Relaxed structures from a DFT study of these cases:
- RuO4 adsorbed on a full inhibitor layer of hexanethiol (bound by HexSH → C6H13S* + ½ H2; 5.7 per nm²) on bare Ru(0001)
- the reaction [C6H13S]* + RuO4 → [C6H13S]ORuO3* at a full inhibitor layer of hexanethiol (bound by HexSH → C6H13S* + ½ H2; 5.7 per nm²) on bare Ru(0001)
- the reaction RuO4 → RuO3* + O* at a full inhibitor layer of hexanethiol (bound by HexSH → C6H13S* + ½ H2; 5.7 per nm²) on bare Ru(0001)
- RuO4 adsorbed on a full inhibitor layer of hexanethiol (bound by HexSH → C6H13S* + ½ H2; 5.7 per nm²), less one molecule per cell, on bare Ru(0001)
- the reaction RuO4 → RuO3* + O* at a full inhibitor layer of hexanethiol (bound by HexSH → C6H13S* + ½ H2; 5.7 per nm²), less one molecule per cell, on bare Ru(0001)

They can include metastable forms and reference structures, such as a clean host or a free molecule. Learned potentials proposed many of the starting structures, and made any amorphous part.

A slab (C48H104O4Ru101S8), relaxed in r2SCAN+rVV10 with the first 50 atoms held:
265
Lattice="13.485 0 0 -6.7425 11.6784 0 0 0 30" pbc="T T F"
Ru 0 1.557 6
Ru 2.697 1.557 6
Ru 5.394 1.557 6
Ru 8.091 1.557 6
Ru 10.788 1.557 6
Ru -1.349 3.893 6
Ru 1.348 3.893 6
Ru 4.045 3.893 6
Ru 6.742 3.893 6
Ru 9.439 3.893 6
Ru -2.697 6.229 6
Ru 0 6.229 6
Ru 2.697 6.229 6
Ru 5.394 6.229 6
Ru 8.091 6.229 6
Ru -4.046 8.564 6
Ru -1.349 8.564 6
Ru 1.348 8.564 6
Ru 4.045 8.564 6
Ru 6.742 8.564 6
Ru -5.394 10.9 6
Ru -2.697 10.9 6
Ru 0 10.9 6
Ru 2.697 10.9 6
Ru 5.394 10.9 6
Ru 1.348 0.779 8.126
Ru 4.045 0.779 8.126
Ru 6.742 0.779 8.126
Ru 9.439 0.779 8.126
Ru 12.136 0.779 8.126
Ru 0 3.114 8.126
Ru 2.697 3.114 8.126
Ru 5.394 3.114 8.126
Ru 8.091 3.114 8.126
Ru 10.788 3.114 8.126
Ru -1.349 5.45 8.126
Ru 1.348 5.45 8.126
Ru 4.045 5.45 8.126
Ru 6.742 5.45 8.126
Ru 9.439 5.45 8.126
Ru -2.697 7.786 8.126
Ru 0 7.786 8.126
Ru 2.697 7.786 8.126
Ru 5.394 7.786 8.126
Ru 8.091 7.786 8.126
Ru -4.046 10.121 8.126
Ru -1.349 10.121 8.126
Ru 1.348 10.121 8.126
Ru 4.045 10.121 8.126
Ru 6.742 10.121 8.126
Ru 0.003 1.567 10.241
Ru 2.69 1.554 10.238
Ru 8.091 1.557 10.226
Ru 4.042 3.889 10.238
Ru -2.706 6.227 10.224
Ru 5.395 6.236 10.238
Ru -4.046 8.559 10.237
Ru 1.349 8.558 10.234
Ru 4.039 8.558 10.244
Ru 6.734 8.562 10.248
Ru -5.394 10.906 10.23
Ru -2.696 10.899 10.242
Ru 0.01 10.904 10.247
Ru 2.693 10.906 10.238
Ru 5.404 10.896 10.246
Ru 5.396 1.562 10.258
Ru 10.786 1.558 10.257
Ru -1.357 3.892 10.277
Ru 1.344 3.886 10.253
Ru 6.739 3.893 10.264
Ru 9.435 3.908 10.258
Ru 0 6.218 10.252
Ru 2.699 6.226 10.255
Ru 8.128 6.204 10.291
Ru -1.348 8.56 10.254
Ru 9.459 0.738 12.308
Ru 1.344 0.811 12.325
Ru 4.087 0.761 12.303
Ru 6.741 0.782 12.327
Ru 12.119 0.812 12.319
Ru 0.014 3.112 12.303
Ru 2.67 3.107 12.331
Ru 5.399 3.115 12.329
Ru 8.069 3.079 12.309
Ru 10.821 3.096 12.329
Ru -1.274 5.422 12.347
Ru 1.326 5.41 12.285
Ru 4.031 5.443 12.307
Ru 6.718 5.46 12.319
Ru -2.694 7.827 12.298
Ru 0.009 7.774 12.311
Ru 2.734 7.762 12.328
Ru 5.416 7.758 12.304
Ru 8.059 7.789 12.32
Ru -4.036 10.105 12.305
Ru -1.372 10.114 12.313
Ru 1.354 10.099 12.3
Ru 4.052 10.116 12.309
Ru 6.747 10.117 12.304
Ru 9.441 5.415 12.575
S -2.497 6.418 14.012
S 1.337 8.579 14.027
S -5.377 10.906 13.983
S 10.815 0.014 14.081
S 5.412 0.116 14.121
S 3.866 3.994 14.09
S 6.733 7.073 14.134
S 9.163 3.724 14.177
H 7.224 4.337 15.441
H 2.858 5.63 15.504
H 4.85 7.689 15.498
H 6.094 8.95 15.469
H 5.641 1.971 15.588
C 5.92 7.879 15.611
H 9.173 0.643 15.683
C 5.184 0.99 15.743
C 8.282 4.31 15.713
C 3.084 4.574 15.675
C 1.034 9.156 15.745
H -0.021 9.441 15.738
C 10.262 0.578 15.751
H 10.67 1.587 15.833
H 2.151 4.012 15.766
C -2.453 6.782 15.816
H 1.629 10.067 15.842
C -5.236 11.077 15.79
H 1.922 0.394 15.947
H 4.107 1.126 15.863
H 8.62 5.338 15.857
H -1.867 7.704 15.881
H -3.37 10.035 16.017
H -3.486 7.022 16.087
H -4.787 9.017 16.208
H -6.259 11.073 16.176
H -2.366 4.719 16.434
H -0.817 5.509 16.397
C -4.381 10.007 16.442
H 4.985 4.762 16.656
C -1.868 5.667 16.659
H 0.832 7.217 16.672
H 6.862 0.104 16.766
H 8.118 2.466 16.819
H 2.431 7.936 16.829
C 1.358 8.164 16.84
H 3.597 10.356 16.775
C 5.785 0.247 16.918
C 8.558 3.463 16.938
C 3.992 4.348 16.862
C 6.459 7.357 16.925
H 7.552 7.443 16.947
H 5.068 11.319 16.914
C 3.976 11.378 16.896
O -0.105 3.09 17.001
H 4.112 3.275 17.014
H 6.236 6.291 17.017
H -1.402 10.925 16.985
H 9.636 3.314 17.057
O 2.353 1.844 17.48
C -4.372 10.257 17.948
H 4.773 8.1 18.05
Ru 0.781 2.144 18.127
H 6.915 4.188 18.139
H 2.309 4.892 18.101
C 3.403 4.973 18.128
C -2.017 6.006 18.141
H 3.625 6.048 18.146
C 5.869 8.103 18.119
H 6.169 9.158 18.083
H -3.902 11.228 18.139
C 10.231 0.3 18.214
H 9.14 0.429 18.175
C 5.526 0.996 18.223
H 6.038 1.967 18.198
C 8.009 4.134 18.197
H 8.359 5.174 18.228
C 0.961 8.763 18.187
H -0.125 8.931 18.197
H 4.457 1.222 18.294
H 10.656 1.306 18.313
H -1.555 6.982 18.339
H 1.412 9.76 18.28
H -5.408 10.372 18.282
O -0.034 0.655 18.396
H -3.084 6.134 18.369
H -4.135 8.211 18.595
H -2.637 9.125 18.587
C -3.71 9.2 18.813
H -1.827 3.982 18.856
H -0.346 4.898 18.93
C -1.426 4.976 19.091
H 0.911 6.925 19.318
H 7.041 0.05 19.442
H 3.574 3.263 19.4
C 3.9 4.309 19.404
H 4.999 4.288 19.41
C 6.293 7.483 19.444
H 2.44 7.778 19.4
C 1.353 7.927 19.395
H 3.423 10.163 19.381
H -1.247 10.903 19.443
C 3.863 11.167 19.445
C 5.956 0.221 19.46
H 8.051 2.404 19.488
C 8.424 3.436 19.485
H 9.518 3.36 19.518
H 5.97 6.435 19.471
H 7.39 7.461 19.502
H 4.948 11.036 19.465
O 0.966 2.987 19.607
C -3.913 9.526 20.29
C -1.707 5.311 20.55
H -4.988 9.642 20.473
H -3.47 10.507 20.5
H 2.301 5.086 20.589
H 4.648 8.248 20.594
H 6.075 9.256 20.636
C 10.151 0.167 20.732
H 9.064 0.314 20.7
H 6.841 4.225 20.709
C 7.935 4.16 20.733
C 3.389 4.991 20.663
H 8.294 5.197 20.71
H -2.792 5.388 20.691
H 3.787 6.013 20.709
C 5.743 8.213 20.66
C 0.923 8.584 20.7
H -0.163 8.733 20.68
C 5.569 0.925 20.754
H 4.485 1.09 20.757
H 10.586 1.173 20.771
H 6.019 1.925 20.772
H -1.308 6.309 20.769
H 1.357 9.589 20.752
H -3.792 7.505 21.061
H -2.265 8.374 21.103
C -3.343 8.486 21.238
H -1.507 3.298 21.332
C -1.134 4.305 21.537
H -0.047 4.256 21.466
H 3.285 3.244 21.928
C 3.744 4.235 21.935
H 0.86 6.794 21.926
C 1.311 7.789 21.938
C 5.977 0.149 21.998
C 8.386 3.487 22.021
H 4.826 4.098 22.029
H 5.82 6.528 22.024
C 6.161 7.566 21.973
H 2.395 7.654 21.995
H 3.365 10.069 21.98
H -1.24 10.842 22.016
C 3.788 11.077 21.989
H 0.316 11.669 22.028
H 8.021 2.458 22.074
H 9.477 3.451 22.082
H 7.25 7.561 22.076
H 4.873 10.977 22.072
H -3.522 8.752 22.282
H -1.403 4.563 22.564
H 3.396 4.761 22.826
H 5.747 8.097 22.832
H 5.691 0.674 22.911
H 8.018 4.017 22.901
H 0.989 8.293 22.851
H 3.43 11.58 22.889

A slab (C48H104O4Ru101S8), relaxed in r2SCAN+rVV10 with the first 50 atoms held:
265
Lattice="13.485 0 0 -6.7425 11.6784 0 0 0 30" pbc="T T F"
Ru 0 1.557 6
Ru 2.697 1.557 6
Ru 5.394 1.557 6
Ru 8.091 1.557 6
Ru 10.788 1.557 6
Ru -1.349 3.893 6
Ru 1.348 3.893 6
Ru 4.045 3.893 6
Ru 6.742 3.893 6
Ru 9.439 3.893 6
Ru -2.697 6.229 6
Ru 0 6.229 6
Ru 2.697 6.229 6
Ru 5.394 6.229 6
Ru 8.091 6.229 6
Ru -4.046 8.564 6
Ru -1.349 8.564 6
Ru 1.348 8.564 6
Ru 4.045 8.564 6
Ru 6.742 8.564 6
Ru -5.394 10.9 6
Ru -2.697 10.9 6
Ru 0 10.9 6
Ru 2.697 10.9 6
Ru 5.394 10.9 6
Ru 1.348 0.779 8.126
Ru 4.045 0.779 8.126
Ru 6.742 0.779 8.126
Ru 9.439 0.779 8.126
Ru 12.136 0.779 8.126
Ru 0 3.114 8.126
Ru 2.697 3.114 8.126
Ru 5.394 3.114 8.126
Ru 8.091 3.114 8.126
Ru 10.788 3.114 8.126
Ru -1.349 5.45 8.126
Ru 1.348 5.45 8.126
Ru 4.045 5.45 8.126
Ru 6.742 5.45 8.126
Ru 9.439 5.45 8.126
Ru -2.697 7.786 8.126
Ru 0 7.786 8.126
Ru 2.697 7.786 8.126
Ru 5.394 7.786 8.126
Ru 8.091 7.786 8.126
Ru -4.046 10.121 8.126
Ru -1.349 10.121 8.126
Ru 1.348 10.121 8.126
Ru 4.045 10.121 8.126
Ru 6.742 10.121 8.126
Ru 0.006 1.568 10.237
Ru 2.69 1.56 10.248
Ru 8.089 1.553 10.233
Ru 4.044 3.889 10.235
Ru -2.705 6.226 10.224
Ru -0.002 6.214 10.246
Ru 5.391 6.233 10.243
Ru -4.042 8.556 10.24
Ru 1.347 8.561 10.236
Ru 4.034 8.562 10.245
Ru 6.735 8.562 10.245
Ru -5.393 10.909 10.229
Ru -2.697 10.897 10.239
Ru 2.695 10.907 10.238
Ru 5.401 10.896 10.242
Ru 5.401 1.56 10.251
Ru 10.783 1.557 10.255
Ru -1.357 3.892 10.276
Ru 1.347 3.889 10.257
Ru 6.743 3.893 10.257
Ru 9.436 3.91 10.26
Ru 2.691 6.23 10.257
Ru 8.127 6.206 10.289
Ru -1.352 8.558 10.255
Ru 0.011 10.903 10.251
Ru 1.341 0.807 12.328
Ru 4.086 0.759 12.297
Ru 6.731 0.784 12.331
Ru 9.443 0.753 12.32
Ru 12.114 0.801 12.315
Ru 0.011 3.109 12.302
Ru 2.666 3.105 12.346
Ru 5.404 3.119 12.33
Ru 8.079 3.085 12.304
Ru 10.825 3.097 12.32
Ru -1.275 5.418 12.348
Ru 1.32 5.414 12.291
Ru 4.027 5.455 12.309
Ru 6.717 5.47 12.317
Ru -2.694 7.822 12.313
Ru 0.018 7.777 12.302
Ru 2.726 7.765 12.325
Ru 5.416 7.766 12.294
Ru 8.058 7.795 12.316
Ru -4.035 10.106 12.303
Ru -1.375 10.112 12.309
Ru 1.353 10.101 12.302
Ru 4.069 10.119 12.312
Ru 6.75 10.119 12.305
Ru 9.431 5.397 12.586
S 4.018 3.943 14.031
S -2.51 6.379 14.011
S -5.374 10.897 13.988
S 10.816 0.027 14.06
S 5.396 0.116 14.125
S 6.741 7.08 14.142
S 1.249 8.617 14.058
S 9.063 3.758 14.235
H 4.693 7.754 15.247
H 6.973 4.264 15.309
H 5.957 8.987 15.369
C 5.746 7.921 15.49
H -0.576 9.1 15.491
H 5.597 1.991 15.554
H 1.899 5.144 15.553
C 5.088 1.037 15.712
C 8.007 4.332 15.653
C 0.502 9.113 15.67
H 4.01 1.213 15.759
C 3.885 4.394 15.82
H 8.247 5.39 15.778
C -2.585 6.576 15.837
H 0.811 10.149 15.806
C -5.276 10.953 15.806
C 10.913 0.438 15.854
H 11.072 1.519 15.872
H 4.418 5.344 15.895
H 1.927 0.233 16.046
H 8.798 0.39 16.009
H -2.076 7.526 16.023
H -4.922 8.845 16.036
H -3.646 6.724 16.056
H -3.47 9.827 16.094
H 1.969 3.526 16.241
H -6.31 10.985 16.16
H 5.067 11.629 16.243
C 2.444 4.511 16.267
H 4.427 3.629 16.38
H -2.409 4.485 16.365
H -0.906 5.365 16.444
C -4.519 9.791 16.416
C 9.654 0.031 16.595
H 2.84 10.616 16.625
C -1.977 5.448 16.652
H 0.597 7.211 16.669
H 7.859 2.542 16.834
C 0.925 8.244 16.829
H 6.68 0.162 16.855
C 5.598 0.314 16.939
C 8.262 3.557 16.927
H 5.91 6.319 16.906
C 6.113 7.393 16.856
H 2.02 8.219 16.882
H 7.189 7.507 17.028
H -1.598 10.997 17.001
H 9.339 3.448 17.089
O -0.509 2.67 17.176
H 2.686 6.158 17.636
C 2.333 5.12 17.666
H 4.276 8.108 17.745
O 1.956 1.491 17.808
H 1.267 5.17 17.914
C -4.64 9.863 17.939
C 9.604 0.613 18.017
H 6.557 4.3 18.038
C 5.352 8.107 17.967
H 5.656 9.16 18.005
H 10.241 1.505 18.06
C 7.651 4.271 18.132
H 7.975 5.32 18.119
C -2.234 5.751 18.129
H -0.733 8.794 18.092
C 0.364 8.79 18.138
H 8.588 0.97 18.216
C 5.282 1.091 18.215
H 5.726 2.094 18.155
H -4.273 7.77 18.219
H 0.661 9.841 18.24
H -5.702 9.88 18.207
O 13.053 0.124 18.345
H 4.199 1.237 18.289
Ru 0.315 1.675 18.307
H -3.318 5.826 18.285
H -4.236 10.823 18.274
H -1.838 6.75 18.353
H -2.874 8.78 18.523
H 4.144 4.461 18.666
C -3.96 8.719 18.67
H 2.818 3.32 18.758
C 3.055 4.387 18.794
H -2.086 3.774 18.984
H -0.592 4.67 19.031
H 4.255 10.944 18.975
C -1.675 4.776 19.152
H 2.561 10.514 19.205
C 3.261 11.36 19.155
H 5.113 6.456 19.327
H 0.502 6.971 19.286
C 5.596 7.441 19.315
H 6.886 0.312 19.435
H 6.669 7.247 19.429
C 0.825 8.016 19.362
H 1.923 7.989 19.374
C 5.79 0.386 19.466
H 7.629 2.642 19.546
H 9.126 3.547 19.52
C 8.036 3.657 19.471
H -1.319 11.031 19.469
O 0.289 2.403 19.855
H 1.571 4.94 20.232
C 2.665 4.945 20.159
H 2.971 5.996 20.228
C -4.269 8.677 20.165
H 8.14 8.518 20.299
H 10.736 1.241 20.428
H 4.048 8.507 20.359
C 9.992 0.437 20.482
C 5.11 8.271 20.492
H 5.633 9.234 20.478
H 9.021 0.934 20.597
H 6.471 4.607 20.601
C -1.994 5.241 20.569
H 7.977 5.495 20.577
H -3.771 7.806 20.605
H -4.407 10.812 20.571
H 5.66 2.135 20.705
C 7.559 4.484 20.657
H -3.081 5.35 20.669
H -1.581 6.248 20.711
H -0.772 8.614 20.671
C 0.326 8.61 20.671
H 0.629 9.662 20.728
H 4.271 1.08 20.811
C 5.365 1.08 20.752
H -2.791 10.137 20.785
C -3.856 9.935 20.919
H 2.872 3.126 21.302
H 4.331 4.121 21.286
C 3.238 4.154 21.323
H -1.882 3.309 21.547
H -0.385 4.216 21.603
C -1.47 4.315 21.657
H 4.527 10.825 21.667
C 3.522 11.25 21.703
C 5.323 7.581 21.832
H 2.812 10.42 21.767
H 4.785 6.63 21.874
H 0.528 6.811 21.87
C 0.842 7.858 21.891
H 1.935 7.87 21.921
C 5.953 0.435 21.999
H 7.047 0.434 21.963
C 7.946 3.871 21.996
H 6.383 7.367 21.997
H -4.042 9.832 21.989
H 7.509 2.877 22.112
H 9.031 3.765 22.077
H -1.112 11.074 22.096
H 2.953 4.593 22.282
H 10.182 0.152 22.624
H -1.734 4.684 22.65
H 4.975 8.2 22.661
H 7.606 4.485 22.832
H 0.477 8.3 22.82
H 5.649 0.963 22.905

A slab (C48H104O4Ru101S8), relaxed in r2SCAN+rVV10 with the first 50 atoms held:
265
Lattice="13.485 0 0 -6.7425 11.6784 0 0 0 30" pbc="T T F"
Ru 0 1.557 6
Ru 2.697 1.557 6
Ru 5.394 1.557 6
Ru 8.091 1.557 6
Ru 10.788 1.557 6
Ru -1.349 3.893 6
Ru 1.348 3.893 6
Ru 4.045 3.893 6
Ru 6.742 3.893 6
Ru 9.439 3.893 6
Ru -2.697 6.229 6
Ru 0 6.229 6
Ru 2.697 6.229 6
Ru 5.394 6.229 6
Ru 8.091 6.229 6
Ru -4.046 8.564 6
Ru -1.349 8.564 6
Ru 1.348 8.564 6
Ru 4.045 8.564 6
Ru 6.742 8.564 6
Ru -5.394 10.9 6
Ru -2.697 10.9 6
Ru 0 10.9 6
Ru 2.697 10.9 6
Ru 5.394 10.9 6
Ru 1.348 0.779 8.126
Ru 4.045 0.779 8.126
Ru 6.742 0.779 8.126
Ru 9.439 0.779 8.126
Ru 12.136 0.779 8.126
Ru 0 3.114 8.126
Ru 2.697 3.114 8.126
Ru 5.394 3.114 8.126
Ru 8.091 3.114 8.126
Ru 10.788 3.114 8.126
Ru -1.349 5.45 8.126
Ru 1.348 5.45 8.126
Ru 4.045 5.45 8.126
Ru 6.742 5.45 8.126
Ru 9.439 5.45 8.126
Ru -2.697 7.786 8.126
Ru 0 7.786 8.126
Ru 2.697 7.786 8.126
Ru 5.394 7.786 8.126
Ru 8.091 7.786 8.126
Ru -4.046 10.121 8.126
Ru -1.349 10.121 8.126
Ru 1.348 10.121 8.126
Ru 4.045 10.121 8.126
Ru 6.742 10.121 8.126
Ru 5.392 1.561 10.248
Ru 8.086 1.555 10.227
Ru 10.78 1.557 10.238
Ru 4.034 3.884 10.232
Ru -2.712 6.231 10.224
Ru 0.006 6.216 10.247
Ru 2.683 6.226 10.246
Ru 5.388 6.239 10.233
Ru -4.046 8.56 10.229
Ru -1.351 8.566 10.248
Ru 1.348 8.561 10.23
Ru 4.038 8.561 10.242
Ru 6.734 8.566 10.243
Ru -5.394 10.912 10.23
Ru -2.708 10.899 10.242
Ru 0.009 10.906 10.238
Ru 2.687 10.9 10.237
Ru 5.399 10.899 10.247
Ru 0.024 1.554 10.257
Ru 2.675 1.575 10.274
Ru -1.36 3.895 10.252
Ru 1.369 3.884 10.282
Ru 6.744 3.893 10.251
Ru 9.426 3.907 10.254
Ru 8.121 6.208 10.282
Ru 4.104 0.751 12.297
Ru 6.738 0.772 12.314
Ru 9.435 0.759 12.303
Ru 12.072 0.764 12.287
Ru -0.093 3.073 12.324
Ru 5.43 3.109 12.316
Ru 8.056 3.082 12.301
Ru 10.795 3.099 12.297
Ru 4.039 5.444 12.266
Ru -1.343 5.46 12.289
Ru 6.713 5.455 12.297
Ru -2.701 7.839 12.293
Ru 0.011 7.785 12.297
Ru 2.726 7.763 12.312
Ru 5.42 7.772 12.299
Ru 8.055 7.791 12.307
Ru -4.024 10.093 12.302
Ru -1.367 10.114 12.304
Ru 1.35 10.1 12.294
Ru 4.071 10.107 12.308
Ru 6.726 10.119 12.297
Ru 1.316 5.448 12.373
Ru 1.345 0.837 12.516
Ru 2.71 3.096 12.589
Ru 9.426 5.417 12.571
S -2.531 6.427 14.01
S 1.368 8.579 14.021
S -5.379 10.757 14.007
S 10.753 0.05 14.103
S 5.432 0.11 14.123
O 2.027 1.957 14.087
S 4.293 4.117 14.099
S 6.739 7.146 14.147
O -0.53 3.072 14.238
S 9.152 3.728 14.171
O 1.163 5.287 14.323
Ru 1.154 3.528 14.862
H 6.398 9.153 15.409
H 5.634 2.029 15.497
H 11.044 1.856 15.623
H 7.219 4.006 15.566
H 4.893 5.821 15.61
H 5.048 8.032 15.607
C 6.138 8.112 15.615
H 12.414 0.75 15.669
C 11.325 0.802 15.693
C 5.304 1.016 15.731
C 8.265 4.29 15.706
C 4.151 5.027 15.714
H 8.318 5.38 15.693
H 3.152 5.473 15.68
H 1.955 0.536 15.801
C -2.46 6.677 15.834
C 1.261 9.152 15.763
H 1.785 10.111 15.765
C -5.106 11.168 15.777
H -2.203 7.734 15.947
H 0.194 9.341 15.916
H -3.13 10.333 15.893
H 4.24 1.051 15.981
H -0.463 5.938 16.077
H -3.477 6.529 16.211
H -4.408 9.187 16.232
H -1.692 4.722 16.321
H -6.082 11.088 16.263
C -4.096 10.224 16.4
H 7.179 0.323 16.507
O 1.421 3.202 16.54
C -1.451 5.773 16.518
H 2.885 8.019 16.602
H 9.621 0.112 16.784
C 6.131 0.373 16.825
H 1.314 7.247 16.782
H 7.837 7.631 16.839
C 1.827 8.215 16.813
C 10.712 0.097 16.885
H 3.734 3.304 16.924
H 9.974 3.784 16.901
C 4.381 4.185 16.946
C 6.743 7.595 16.903
H 4.269 10.719 16.875
H 8.66 2.628 17.017
C 8.883 3.701 16.959
H 5.42 3.84 16.968
H 6.482 6.54 17.04
H -0.942 11.017 16.972
H -0.413 1.518 17.769
C -3.974 10.502 17.892
H 6.433 2.137 18.025
C -1.439 6.063 18.016
H 6.523 9.457 17.951
H -3.62 11.53 18.044
C 6.017 1.13 18.145
H 8.632 5.483 18.135
C 6.274 8.401 18.106
C 11.104 0.731 18.221
C 8.402 4.412 18.22
C 4.081 4.987 18.208
H 3.033 5.307 18.18
H 4.684 5.905 18.217
H -1.115 7.101 18.174
H 5.179 8.359 18.169
C 1.673 8.869 18.185
H 2.167 9.849 18.165
H 10.68 1.739 18.282
H 7.308 4.349 18.295
H -2.057 9.567 18.253
H -4.975 10.468 18.34
H 6.317 11.51 18.254
H 4.957 1.274 18.39
H -2.467 6.015 18.402
H 0.609 9.079 18.359
C 12.606 0.809 18.464
H 0.468 5.153 18.471
H -3.43 8.504 18.481
C -3.081 9.532 18.649
H -0.898 4.101 18.733
C -0.562 5.139 18.851
H 10.635 0.152 19.029
H 7.787 0.362 19.112
H 3.265 7.814 19.195
C 6.709 0.437 19.311
H 7.974 7.951 19.347
H 1.353 2.151 19.397
H 10.125 3.917 19.412
H 1.679 7.115 19.437
C 6.879 7.922 19.417
C 2.212 8.07 19.363
H -0.397 11.083 19.391
H 3.651 3.348 19.531
H 5.349 3.776 19.463
C 9.03 3.865 19.494
C 4.339 4.203 19.487
H 8.788 2.799 19.594
H 6.617 6.868 19.573
H 1.499 0.47 19.909
C -0.535 1.215 19.89
C 0.963 1.403 20.094
H -1.066 2.145 20.128
C -3.063 9.825 20.144
C -0.591 5.546 20.321
H -2.681 10.84 20.306
H -0.257 6.587 20.402
H -4.095 9.83 20.516
H 6.744 9.785 20.478
H 12.564 0.462 20.588
C 6.481 1.151 20.638
H 6.852 2.18 20.563
C 6.429 8.744 20.617
H -1.203 8.808 20.583
H 5.333 8.762 20.649
H 2.665 9.768 20.594
C 8.585 4.611 20.744
C 4.184 5.051 20.741
H -1.631 5.544 20.671
H 3.203 5.535 20.728
H 8.87 5.667 20.652
H 4.916 5.868 20.712
C 2.074 8.846 20.668
H 5.403 1.238 20.816
H 7.489 4.601 20.8
H -2.634 7.811 20.815
H 1.034 9.173 20.776
H 1.275 4.576 20.854
C -2.238 8.824 20.935
H 1.2 1.726 21.11
C 0.254 4.669 21.233
H -0.157 3.662 21.303
H 8.224 0.364 21.661
C 7.145 0.449 21.813
H 3.536 7.759 21.852
C 2.489 8.066 21.907
C 6.975 8.206 21.933
H 8.069 8.197 21.929
H 0.008 11.116 21.936
C 9.172 4.024 22.02
H 10.265 4.04 21.99
C 4.348 4.257 22.027
H 1.888 7.16 22.018
H -2.226 9.056 22.001
H 8.862 2.984 22.148
H 3.606 3.456 22.086
H 5.337 3.792 22.08
H 6.641 7.178 22.102
H 0.305 5.077 22.244
H 6.98 0.988 22.749
H 2.363 8.663 22.812
H 6.649 8.808 22.783
H 8.854 4.58 22.904
H 4.228 4.889 22.909
